Relaxed structures from a DFT study of the N-terminated rock-salt TiN(111) / C54 TiSi2(001) junction

They can include metastable forms and reference structures, such as a clean host or a free molecule. Learned potentials proposed many of the starting structures, and made any amorphous part.

The stack (35 N, 28 Si and 42 Ti atoms), relaxed in r2SCAN under constraints:
105
Lattice="8.0913 0 0 -4.064 6.9965 0 0 0 34" pbc="T T F"
N 0.001 0.002 6.5
N 5.199 1.001 6.5
N 2.307 2.001 6.5
N -0.585 3 6.5
N 4.614 4 6.5
N 1.721 4.999 6.5
N -1.171 5.999 6.5
Ti 1.733 0.335 7.705
Ti 6.932 1.334 7.705
Ti 4.04 2.334 7.705
Ti 1.148 3.333 7.705
Ti -1.745 4.333 7.705
Ti 3.454 5.332 7.705
Ti 0.562 6.332 7.705
N 3.466 0.668 8.91
N 0.574 1.667 8.91
N 5.773 2.667 8.91
N 2.881 3.666 8.91
N -0.012 4.666 8.91
N -2.904 5.665 8.91
N 2.295 6.665 8.91
Ti 0 0.001 10.116
Ti 5.199 1.001 10.116
Ti 2.307 2 10.116
Ti -0.585 3 10.116
Ti 4.613 3.999 10.116
Ti 1.721 4.999 10.116
Ti -1.171 5.998 10.116
N 1.731 0.33 11.317
N 6.933 1.332 11.317
N 4.03 2.335 11.302
N 1.153 3.338 11.32
N -1.742 4.324 11.315
N 3.456 5.334 11.317
N 0.569 6.326 11.32
Ti 3.478 0.686 12.528
Ti 0.568 1.667 12.535
Ti 5.745 2.643 12.499
Ti 2.892 3.673 12.549
Ti -0.031 4.648 12.54
Ti -2.869 5.66 12.521
Ti 2.309 6.658 12.552
N 0 0.019 13.734
N 5.188 0.995 13.744
N 2.297 1.995 13.738
N -0.583 2.997 13.722
N 4.615 4.015 13.737
N 1.735 4.993 13.745
N -1.166 5.987 13.724
Ti 1.71 0.335 14.909
Ti 6.907 1.409 14.941
Ti 4.004 2.343 14.926
Ti -1.741 4.263 14.936
Ti 0.545 6.292 14.904
Ti 1.322 3.355 15.02
Ti 3.449 5.403 14.964
N 0.554 1.668 16.003
N 0.037 4.631 16.003
N 5.707 2.707 16.114
N 2.958 3.666 16.086
N 2.209 6.711 16.118
N 3.44 0.532 16.225
N -2.768 5.721 16.152
Ti 4.578 4.101 17.194
Ti 5.194 1.17 17.28
Si -1.61 6.509 17.315
Si 0.275 1.78 17.711
Si 0.043 4.384 17.703
Si 2.666 5.983 17.664
Si 1.364 0.604 19.396
Si 5.276 2.917 19.383
Ti 2.542 3.045 19.368
Si 3.976 0.714 19.545
Ti -1.411 5.329 19.514
Si 4.077 5.361 19.512
Si 1.182 5.472 19.516
Ti 6.734 0.711 19.554
Si -0.088 3.051 19.686
Si 3.95 3.024 21.565
Ti 2.603 5.338 21.623
Si 5.273 0.64 21.658
Si -0.038 0.722 21.674
Ti 2.602 0.672 21.663
Ti -1.481 2.995 21.68
Si 1.272 2.969 21.671
Si -2.813 5.283 21.678
Si -0.091 5.361 21.692
Si -0.783 1.812 23.822
Ti 4.628 1.843 23.822
Si 1.949 1.873 23.822
Si 3.256 4.145 23.822
Si -2.103 4.206 23.822
Ti 0.577 4.175 23.822
Ti -3.475 6.507 23.822
Si -0.796 6.477 23.822
Si 1.937 6.538 23.822
Ti 0.583 1.843 25.964
Si 3.262 1.812 25.964
Si 5.995 1.873 25.964
Si -0.789 4.145 25.964
Si 1.943 4.206 25.964
Ti 4.622 4.175 25.964
Si -2.109 6.538 25.964
Ti 0.571 6.507 25.964
Si 3.25 6.477 25.964

The stack (35 N, 28 Si and 42 Ti atoms), relaxed in r2SCAN under constraints:
105
Lattice="8.0913 0 0 -4.064 6.9965 0 0 0 34" pbc="T T F"
N 0.001 0.002 6.5
N 5.199 1.001 6.5
N 2.307 2.001 6.5
N -0.585 3 6.5
N 4.614 4 6.5
N 1.721 4.999 6.5
N -1.171 5.999 6.5
Ti 1.733 0.335 7.705
Ti 6.932 1.334 7.705
Ti 4.04 2.334 7.705
Ti 1.148 3.333 7.705
Ti -1.745 4.333 7.705
Ti 3.454 5.332 7.705
Ti 0.562 6.332 7.705
N 3.466 0.668 8.91
N 0.574 1.667 8.91
N 5.773 2.667 8.91
N 2.881 3.666 8.91
N -0.012 4.666 8.91
N -2.904 5.665 8.91
N 2.295 6.665 8.91
Ti 0 0.001 10.116
Ti 5.199 1.001 10.116
Ti 2.307 2 10.116
Ti -0.585 3 10.116
Ti 4.613 3.999 10.116
Ti 1.721 4.999 10.116
Ti -1.171 5.998 10.116
N 1.728 0.333 11.314
N 6.939 1.328 11.311
N 4.036 2.338 11.319
N 1.149 3.326 11.322
N -1.739 4.33 11.31
N 3.437 5.337 11.318
N 0.566 6.335 11.31
Ti 3.453 0.661 12.515
Ti 5.786 2.648 12.515
Ti -2.925 5.632 12.506
Ti 2.264 6.676 12.539
Ti 0.583 1.661 12.563
Ti 2.897 3.673 12.552
Ti 0.006 4.69 12.552
N 5.2 1.02 13.747
N 2.301 1.995 13.742
N -0.565 3.001 13.718
N 4.578 4.015 13.724
N -1.141 5.992 13.713
N 1.709 4.986 13.78
N 4.032 6.985 13.751
Ti -1.728 4.317 14.802
Ti 1.803 0.235 14.914
Ti 4.023 2.347 14.852
Ti 3.387 5.451 14.941
Ti 7.014 1.389 14.975
Ti 1.08 3.319 14.997
Ti 0.587 6.34 15.009
N 0.676 1.548 16.111
N 5.71 2.762 16.092
N -0.039 4.651 16.069
N -2.879 5.596 16.091
N 2.283 6.787 16.114
N 3.462 0.777 16.191
N 2.71 3.381 16.348
Si 2.176 1.746 17.125
Ti 5.274 1.085 17.177
Si 5.47 4.202 17.19
Ti 3.958 6.872 17.319
Si 3.075 4.434 17.755
Si -0.152 4.718 17.829
Si 6.924 1.157 19.385
Ti 5.657 3.483 19.536
Ti 1.603 5.72 19.503
Ti 1.605 1.108 19.624
Si 4.312 1.119 19.581
Si 0.233 3.257 19.64
Si 4.363 5.841 19.647
Si -1.088 5.988 19.62
Si 2.98 3.272 19.741
Si -1.056 3.516 21.736
Si 0.232 5.734 21.727
Si 2.952 5.794 21.712
Si 0.223 1.067 21.759
Ti 5.684 1.117 21.755
Si 3.016 1.155 21.772
Ti 1.6 3.449 21.793
Si 4.318 3.427 21.767
Ti -2.421 5.786 21.796
Ti -0.4 2.288 23.925
Si 2.279 2.257 23.925
Si 5.012 2.318 23.925
Si -1.772 4.589 23.925
Ti 3.639 4.62 23.925
Si 0.96 4.65 23.925
Si 2.267 6.921 23.925
Si -3.092 6.982 23.925
Ti -0.412 6.952 23.925
Si 0.966 2.318 26.067
Ti 3.645 2.288 26.067
Si 6.325 2.257 26.067
Ti -0.406 4.62 26.067
Si 2.273 4.589 26.067
Si 5.005 4.65 26.067
Si -1.779 6.921 26.067
Si 0.954 6.982 26.067
Ti 3.633 6.952 26.067

The stack (35 N, 28 Si and 42 Ti atoms), relaxed in r2SCAN under constraints:
105
Lattice="8.0913 0 0 -4.064 6.9965 0 0 0 34" pbc="T T F"
N 0.001 0.002 6.5
N 5.199 1.001 6.5
N 2.307 2.001 6.5
N -0.585 3 6.5
N 4.614 4 6.5
N 1.721 4.999 6.5
N -1.171 5.999 6.5
Ti 1.733 0.335 7.705
Ti 6.932 1.334 7.705
Ti 4.04 2.334 7.705
Ti 1.148 3.333 7.705
Ti -1.745 4.333 7.705
Ti 3.454 5.332 7.705
Ti 0.562 6.332 7.705
N 3.466 0.668 8.91
N 0.574 1.667 8.91
N 5.773 2.667 8.91
N 2.881 3.666 8.91
N -0.012 4.666 8.91
N -2.904 5.665 8.91
N 2.295 6.665 8.91
Ti 0 0.001 10.116
Ti 5.199 1.001 10.116
Ti 2.307 2 10.116
Ti -0.585 3 10.116
Ti 4.613 3.999 10.116
Ti 1.721 4.999 10.116
Ti -1.171 5.998 10.116
N 1.733 0.336 11.317
N 6.931 1.335 11.316
N 4.03 2.338 11.306
N 1.151 3.34 11.321
N -1.734 4.32 11.316
N 3.454 5.332 11.318
N 0.57 6.322 11.32
Ti 3.489 0.677 12.511
Ti 0.556 1.672 12.537
Ti 5.753 2.647 12.501
Ti -2.872 5.652 12.496
Ti 2.887 3.679 12.571
Ti -0.025 4.66 12.569
Ti 2.315 6.667 12.552
N -0.003 0.015 13.726
N 5.196 0.99 13.746
N 2.286 2.019 13.722
N -0.573 2.999 13.737
N 4.614 4.017 13.731
N -1.16 5.974 13.719
N 1.73 4.987 13.768
Ti 1.732 0.351 14.809
Ti 3.99 2.318 14.92
Ti -1.761 4.247 14.934
Ti 0.57 6.269 14.925
Ti 6.897 1.433 14.98
Ti 3.449 5.395 14.968
Ti 1.293 3.369 15.103
N 0.601 1.684 16.012
N 3.43 0.571 16.089
N 5.683 2.63 16.121
N 2.987 3.706 16.063
N -0.029 4.631 16.101
N -2.807 5.679 16.142
N 2.272 6.762 16.183
Ti 4.605 3.969 17.221
Si -1.695 6.647 17.207
Ti 5.042 1.064 17.257
Si 0.692 1.391 17.735
Si -0.634 4.434 17.727
Si 3.036 6.496 17.761
Si 4.298 2.439 19.384
Ti -0.974 2.409 19.489
Si 5.651 0.039 19.608
Ti 3.021 0.052 19.58
Si 1.72 2.509 19.619
Si -2.449 4.722 19.65
Si 0.505 4.762 19.717
Ti 3.07 4.774 19.682
Si 0.449 0.01 19.838
Si 0.378 2.427 21.725
Si 5.716 2.375 21.691
Si 1.742 0.057 21.834
Si 4.409 0.135 21.78
Ti 7.074 0.089 21.802
Ti 3.08 2.411 21.76
Ti -0.998 4.738 21.769
Si 1.704 4.699 21.844
Si 4.436 4.772 21.802
Si 3.726 1.225 23.945
Ti 1.046 1.256 23.945
Si 6.458 1.286 23.945
Si -0.326 3.557 23.945
Si 2.406 3.618 23.945
Ti 5.086 3.588 23.945
Ti 1.034 5.92 23.945
Si 3.714 5.889 23.945
Si -1.645 5.95 23.945
Si -0.32 1.225 26.087
Si 2.413 1.286 26.087
Ti 5.092 1.256 26.087
Si -1.639 3.618 26.087
Ti 1.04 3.588 26.087
Si 3.72 3.557 26.087
Ti -3.011 5.92 26.087
Si -0.332 5.889 26.087
Si 2.4 5.95 26.087

The stack (35 N, 30 Si and 43 Ti atoms), relaxed in r2SCAN under constraints:
108
Lattice="8.0913 0 0 -4.064 6.9965 0 0 0 34" pbc="T T F"
N 0.001 0.002 6.5
N 5.199 1.001 6.5
N 2.307 2.001 6.5
N -0.585 3 6.5
N 4.614 4 6.5
N 1.721 4.999 6.5
N -1.171 5.999 6.5
Ti 1.733 0.335 7.705
Ti 6.932 1.334 7.705
Ti 4.04 2.334 7.705
Ti 1.148 3.333 7.705
Ti -1.745 4.333 7.705
Ti 3.454 5.332 7.705
Ti 0.562 6.332 7.705
N 3.466 0.668 8.91
N 0.574 1.667 8.91
N 5.773 2.667 8.91
N 2.881 3.666 8.91
N -0.012 4.666 8.91
N -2.904 5.665 8.91
N 2.295 6.665 8.91
Ti 0 0.001 10.116
Ti 5.199 1.001 10.116
Ti 2.307 2 10.116
Ti -0.585 3 10.116
Ti 4.613 3.999 10.116
Ti 1.721 4.999 10.116
Ti -1.171 5.998 10.116
N 1.739 0.337 11.315
N 6.927 1.339 11.314
N 4.04 2.331 11.313
N 1.148 3.337 11.312
N -1.751 4.339 11.313
N 3.455 5.326 11.311
N 0.561 6.326 11.315
Ti 3.479 0.669 12.533
Ti 0.573 1.668 12.515
Ti 5.764 2.682 12.532
Ti 2.873 3.66 12.538
Ti -0.025 4.651 12.529
Ti -2.912 5.681 12.533
Ti 2.304 6.668 12.508
N -0.002 0.003 13.728
N 5.192 1.007 13.728
N 2.303 2.001 13.741
N -0.582 3.003 13.73
N 4.615 3.988 13.74
N 1.727 5.003 13.727
N -1.174 5.99 13.753
Ti 1.735 0.351 14.921
Ti 6.926 1.335 14.875
Ti 0.576 6.318 14.946
Ti 4.04 2.322 15.005
Ti 1.144 3.341 14.98
Ti -1.765 4.334 14.965
Ti 3.488 5.318 14.957
N 2.869 3.678 15.904
N 3.542 0.59 16.062
N 0.577 1.602 16.133
N 5.841 2.685 16.13
N -0.042 4.644 16.087
N -2.928 5.729 16.118
N 2.219 6.735 16.075
Ti -1.203 5.973 17.453
Ti 6.981 1.334 17.618
Si 3.894 1.305 17.72
Si 1.427 1.378 17.745
Si 1.867 6.009 17.699
Si 5.702 3.481 17.769
Ti 2.899 3.661 17.825
Si 0.21 3.88 17.765
Si 4.331 5.979 17.768
Ti 4.942 0.169 19.788
Si 7.622 0.128 19.898
Si 2.262 0.176 19.864
Ti 0.885 2.532 19.9
Si 6.331 2.513 19.901
Si -0.525 4.819 19.888
Ti 4.927 4.791 19.886
Si 3.547 2.446 19.999
Si 2.255 4.88 20.002
Si 3.572 0.13 22.011
Si 6.3 0.198 22.017
Si -1.795 4.873 22.048
Ti 0.896 0.167 22.054
Si -0.483 2.464 22.05
Si 2.247 2.516 22.066
Ti 4.945 2.494 22.059
Ti 0.862 4.832 22.067
Si 3.568 4.811 22.063
Ti 2.912 1.333 24.21
Si 5.592 1.302 24.21
Si 0.233 1.363 24.21
Si 1.54 3.634 24.21
Ti -1.139 3.665 24.21
Si 4.272 3.695 24.21
Si -2.512 5.966 24.21
Si 0.221 6.027 24.21
Ti 2.9 5.997 24.21
Si 1.546 1.302 26.352
Ti 6.958 1.333 26.352
Si 4.278 1.363 26.352
Si 5.586 3.634 26.352
Si 0.227 3.695 26.352
Ti 2.906 3.665 26.352
Ti -1.146 5.997 26.352
Si 1.534 5.966 26.352
Si 4.266 6.027 26.352

The stack (35 N, 28 Si and 42 Ti atoms), relaxed in r2SCAN under constraints:
105
Lattice="8.0913 0 0 -4.064 6.9965 0 0 0 34" pbc="T T F"
N 0.001 0.002 6.5
N 5.199 1.001 6.5
N 2.307 2.001 6.5
N -0.585 3 6.5
N 4.614 4 6.5
N 1.721 4.999 6.5
N -1.171 5.999 6.5
Ti 1.733 0.335 7.705
Ti 6.932 1.334 7.705
Ti 4.04 2.334 7.705
Ti 1.148 3.333 7.705
Ti -1.745 4.333 7.705
Ti 3.454 5.332 7.705
Ti 0.562 6.332 7.705
N 3.466 0.668 8.91
N 0.574 1.667 8.91
N 5.773 2.667 8.91
N 2.881 3.666 8.91
N -0.012 4.666 8.91
N -2.904 5.665 8.91
N 2.295 6.665 8.91
Ti 0 0.001 10.116
Ti 5.199 1.001 10.116
Ti 2.307 2 10.116
Ti -0.585 3 10.116
Ti 4.613 3.999 10.116
Ti 1.721 4.999 10.116
Ti -1.171 5.998 10.116
N 1.742 0.345 11.318
N 6.936 1.326 11.315
N 4.028 2.332 11.308
N 1.149 3.336 11.324
N -1.741 4.323 11.313
N 3.451 5.326 11.312
N 0.562 6.33 11.321
Ti 5.765 2.641 12.489
Ti -2.897 5.68 12.485
Ti 2.314 6.643 12.55
Ti 3.472 0.684 12.551
Ti 0.552 1.671 12.552
Ti 2.901 3.681 12.571
Ti -0.026 4.655 12.558
N 5.194 0.98 13.736
N -0.569 3.001 13.739
N 4.592 3.996 13.711
N -1.179 5.982 13.728
N 0.008 0.027 13.755
N 2.282 2.004 13.761
N 1.733 4.981 13.755
Ti -1.824 4.275 14.825
Ti 1.78 0.281 14.877
Ti 6.876 1.374 14.898
Ti 0.596 6.295 14.892
Ti 4.003 2.276 14.963
Ti 1.351 3.36 15.008
Ti 3.442 5.402 14.952
N 3.448 0.486 16.116
N 2.951 3.696 16.056
N -2.812 5.619 16.144
N 2.268 6.75 16.149
N 0.463 1.898 16.248
N 5.81 2.683 16.163
N -0.277 4.672 16.281
Si -0.68 3.113 17.085
Si -1.296 6.041 17.101
Ti 4.483 3.954 17.204
Ti 5.021 1.045 17.253
Si 2.984 6.447 17.739
Si 0.852 1.103 17.847
Si 4.186 2.414 19.348
Ti 2.85 0.054 19.463
Ti -1.113 2.33 19.469
Si -2.477 4.671 19.515
Si 1.426 6.933 19.528
Si 1.536 2.47 19.616
Si 0.245 4.705 19.585
Ti 2.898 4.704 19.595
Si -3.752 6.842 19.815
Si 5.555 2.321 21.631
Ti 6.911 0.03 21.731
Si 4.246 0.073 21.694
Si 0.204 2.369 21.689
Ti 2.924 2.368 21.688
Ti -1.159 4.686 21.719
Si 1.498 4.661 21.729
Si 4.292 4.716 21.698
Si 1.61 0.017 21.778
Ti 0.873 1.199 23.871
Si 3.553 1.168 23.871
Si 6.285 1.229 23.871
Si -0.499 3.5 23.871
Ti 4.913 3.531 23.871
Si 2.233 3.561 23.871
Si 3.54 5.833 23.871
Si -1.819 5.894 23.871
Ti 0.861 5.863 23.871
Si -0.493 1.168 26.013
Si 2.239 1.229 26.013
Ti 4.919 1.199 26.013
Ti 0.867 3.531 26.013
Si 3.546 3.5 26.013
Si -1.813 3.561 26.013
Si -0.505 5.833 26.013
Ti -3.185 5.863 26.013
Si 2.227 5.894 26.013

The stack (35 N, 28 Si and 42 Ti atoms), relaxed in r2SCAN under constraints:
105
Lattice="8.0913 0 0 -4.064 6.9965 0 0 0 34" pbc="T T F"
N 0.001 0.002 6.5
N 5.199 1.001 6.5
N 2.307 2.001 6.5
N -0.585 3 6.5
N 4.614 4 6.5
N 1.721 4.999 6.5
N -1.171 5.999 6.5
Ti 1.733 0.335 7.705
Ti 6.932 1.334 7.705
Ti 4.04 2.334 7.705
Ti 1.148 3.333 7.705
Ti -1.745 4.333 7.705
Ti 3.454 5.332 7.705
Ti 0.562 6.332 7.705
N 3.466 0.668 8.91
N 0.574 1.667 8.91
N 5.773 2.667 8.91
N 2.881 3.666 8.91
N -0.012 4.666 8.91
N -2.904 5.665 8.91
N 2.295 6.665 8.91
Ti 0 0.001 10.116
Ti 5.199 1.001 10.116
Ti 2.307 2 10.116
Ti -0.585 3 10.116
Ti 4.613 3.999 10.116
Ti 1.721 4.999 10.116
Ti -1.171 5.998 10.116
N 1.738 0.333 11.318
N 6.936 1.319 11.311
N 4.041 2.336 11.31
N 1.152 3.345 11.317
N -1.752 4.327 11.309
N 3.449 5.337 11.312
N 0.563 6.334 11.324
Ti 3.466 0.697 12.546
Ti 0.563 1.687 12.511
Ti 5.793 2.638 12.512
Ti 2.897 3.675 12.532
Ti -0.043 4.672 12.528
Ti -2.91 5.665 12.533
Ti 2.31 6.665 12.589
N 2.313 1.989 13.742
N -0.554 2.993 13.732
N 4.586 4.011 13.722
N 1.727 5.026 13.75
N -1.182 6.003 13.734
N 5.209 0.973 13.758
N 4.017 6.992 13.766
Ti 1.265 3.359 14.833
Ti -1.788 4.283 14.84
Ti 1.688 0.246 14.862
Ti 6.922 1.338 14.918
Ti 4.111 2.355 14.878
Ti 0.566 6.308 14.912
Ti 3.425 5.347 15.066
N 2.902 3.49 16.081
N -2.8 5.668 16.1
N -0.202 4.714 16.204
N 2.189 6.706 16.164
N 0.627 1.984 16.272
N 5.948 2.719 16.258
N 3.252 0.631 16.35
Si 2.275 2.085 17.112
Si -0.537 3.143 17.104
Si -1.319 5.954 17.118
Ti 4.56 4.101 17.283
Ti 5.176 1.141 17.364
Si 2.642 5.937 17.725
Si 0.046 2.945 19.411
Si 5.43 2.9 19.417
Si 1.349 0.66 19.532
Ti 2.728 2.973 19.467
Si 1.2 5.23 19.479
Ti -1.39 5.311 19.548
Si 4.15 5.412 19.517
Si 4.06 0.605 19.611
Ti 6.776 0.66 19.626
Ti -1.333 2.99 21.628
Si 1.34 2.963 21.646
Si 4.092 3.01 21.613
Ti 2.687 5.331 21.631
Si 5.37 0.636 21.696
Si 0.063 0.699 21.701
Ti 2.704 0.662 21.707
Si -2.723 5.295 21.692
Si 0.019 5.356 21.688
Si -0.681 1.797 23.835
Ti 4.731 1.827 23.835
Si 2.051 1.858 23.835
Si 3.359 4.129 23.835
Si -2.001 4.19 23.835
Ti 0.679 4.16 23.835
Ti -3.373 6.492 23.835
Si -0.693 6.461 23.835
Si 2.039 6.522 23.835
Ti 0.685 1.827 25.977
Si 3.365 1.797 25.977
Si 6.097 1.858 25.977
Si -0.687 4.129 25.977
Si 2.045 4.19 25.977
Ti 4.725 4.16 25.977
Si -2.007 6.522 25.977
Ti 0.673 6.492 25.977
Si 3.352 6.461 25.977

One of the parted halves (35 N and 28 Ti atoms), relaxed in r2SCAN with the first 28 atoms held:
63
Lattice="8.0913 0 0 -4.064 6.9965 0 0 0 34" pbc="T T F"
N 0.001 0.002 6.5
N 5.199 1.001 6.5
N 2.307 2.001 6.5
N -0.585 3 6.5
N 4.614 4 6.5
N 1.721 4.999 6.5
N -1.171 5.999 6.5
Ti 1.733 0.335 7.705
Ti 6.932 1.334 7.705
Ti 4.04 2.334 7.705
Ti 1.148 3.333 7.705
Ti -1.745 4.333 7.705
Ti 3.454 5.332 7.705
Ti 0.562 6.332 7.705
N 3.466 0.668 8.91
N 0.574 1.667 8.91
N 5.773 2.667 8.91
N 2.881 3.666 8.91
N -0.012 4.666 8.91
N -2.904 5.665 8.91
N 2.295 6.665 8.91
Ti 0 0.001 10.116
Ti 5.199 1.001 10.116
Ti 2.307 2 10.116
Ti -0.585 3 10.116
Ti 4.613 3.999 10.116
Ti 1.721 4.999 10.116
Ti -1.171 5.998 10.116
N 1.734 0.334 11.329
N 6.932 1.334 11.329
N 4.04 2.333 11.329
N 1.147 3.333 11.329
N -1.745 4.332 11.329
N 3.454 5.331 11.329
N 0.561 6.331 11.329
Ti 3.466 0.667 12.563
Ti 0.574 1.666 12.56
Ti 5.773 2.665 12.561
Ti 2.881 3.665 12.562
Ti -0.01 4.664 12.562
Ti -2.904 5.665 12.562
Ti 2.296 6.665 12.56
N 0 0.001 13.663
N 5.199 1.001 13.663
N 2.307 2 13.663
N -0.586 3 13.663
N 4.613 4 13.663
N 1.721 4.999 13.663
N -1.171 5.999 13.663
Ti 1.733 0.342 15.209
Ti 6.932 1.341 15.208
Ti 4.039 2.341 15.21
Ti 1.147 3.34 15.209
Ti -1.745 4.339 15.208
Ti 3.454 5.339 15.208
Ti 0.561 6.339 15.209
N 3.466 0.672 15.921
N 0.574 1.672 15.921
N 5.773 2.671 15.921
N 2.88 3.671 15.921
N -0.012 4.67 15.921
N -2.904 5.67 15.921
N 2.294 6.669 15.92

One of the parted halves (30 Si and 15 Ti atoms), relaxed in r2SCAN with the first 18 atoms held:
45
Lattice="8.0913 0 0 -4.064 6.9965 0 0 0 34" pbc="T T F"
Si -0.783 1.812 23.822
Ti 4.628 1.843 23.822
Si 1.949 1.873 23.822
Si 3.256 4.145 23.822
Si -2.103 4.206 23.822
Ti 0.577 4.175 23.822
Ti -3.475 6.507 23.822
Si -0.796 6.477 23.822
Si 1.937 6.538 23.822
Ti 0.583 1.843 25.964
Si 3.262 1.812 25.964
Si 5.995 1.873 25.964
Si -0.789 4.145 25.964
Si 1.943 4.206 25.964
Ti 4.622 4.175 25.964
Si -2.109 6.538 25.964
Ti 0.571 6.507 25.964
Si 3.25 6.477 25.964
Ti 0.585 1.844 17.337
Ti 4.625 4.176 17.34
Ti 0.568 6.506 17.339
Si 3.275 1.811 17.366
Si 5.989 1.866 17.362
Si -0.776 4.133 17.368
Si 1.935 4.21 17.364
Si -2.124 6.548 17.369
Si 3.255 6.482 17.361
Si 1.239 0.636 19.517
Si 3.977 0.719 19.515
Ti 6.654 0.676 19.52
Si -0.072 3.05 19.516
Ti 2.604 3.01 19.518
Si 5.281 2.965 19.513
Ti -1.45 5.34 19.515
Si 1.227 5.298 19.514
Si 3.964 5.385 19.513
Si 5.283 0.638 21.669
Si -0.066 0.716 21.67
Ti 2.609 0.677 21.667
Ti -1.443 3.009 21.667
Si 1.233 2.97 21.669
Si 3.975 3.049 21.668
Si -2.82 5.302 21.667
Ti 2.597 5.342 21.667
Si -0.079 5.38 21.668
